Relaxed structures: ThOPo

Sheets with different numbers of (001) layers were taken from layered ThOPo, stacked as in the bulk. Indices refer to the conventional cell of the ordered crystal (P4/nmm). Each sheet stands free in vacuum, and its atoms and in-plane lattice relaxed.

ThOPo (P4/nmm), relaxed in rVV10:
{"group": "P4/nmm", "origin": 2, "cell": {"a": 4.111, "c": 9.089}, "sites": [["O", "2a", 0.25, 0.75, 0], ["Po", "2c", 0.25, 0.25, 0.3391], ["Th", "2c", 0.25, 0.25, 0.8564]]}

A sheet of ThOPo (P4/nmm), 1 layer, relaxed in r2SCAN+D3(BJ):
6
Lattice="4.0561 0 0 0 4.0561 0 0 0 18.9892" pbc="T T F"
Po 2.028 0 6.434
Th 0 2.028 8.197
O 0 0 9.495
O 2.028 2.028 9.495
Th 2.028 0 10.793
Po 0 2.028 12.555

A sheet of ThOPo (P4/nmm), 1 layer, relaxed in rVV10:
6
Lattice="4.0933 0 0 0 4.0933 0 0 0 18.9892" pbc="T T F"
Po 2.047 0 6.379
Th 0 2.047 8.18
O 0 0 9.495
O 2.047 2.047 9.495
Th 2.047 0 10.809
Po 0 2.047 12.61

A sheet of ThOPo (P4/nmm), 2 layers, relaxed in r2SCAN+D3(BJ):
12
Lattice="4.0579 0 0 0 4.0579 0 0 0 27.7259" pbc="T T F"
Po 2.029 0 6.245
Th 0 2.029 8.006
O 0 0 9.303
O 2.029 2.029 9.303
Th 2.029 0 10.601
Po 0 2.029 12.346
Po 2.029 0 15.38
Th 0 2.029 17.125
O 0 0 18.423
O 2.029 2.029 18.423
Th 2.029 0 19.72
Po 0 2.029 21.481

A sheet of ThOPo (P4/nmm), 2 layers, relaxed in rVV10:
12
Lattice="4.1023 0 0 0 4.1023 0 0 0 27.7259" pbc="T T F"
Po 2.051 0 6.185
Th 0 2.051 7.98
O 0 0 9.29
O 2.051 2.051 9.29
Th 2.051 0 10.601
Po 0 2.051 12.383
Po 2.051 0 15.343
Th 0 2.051 17.125
O 0 0 18.435
O 2.051 2.051 18.435
Th 2.051 0 19.746
Po 0 2.051 21.541
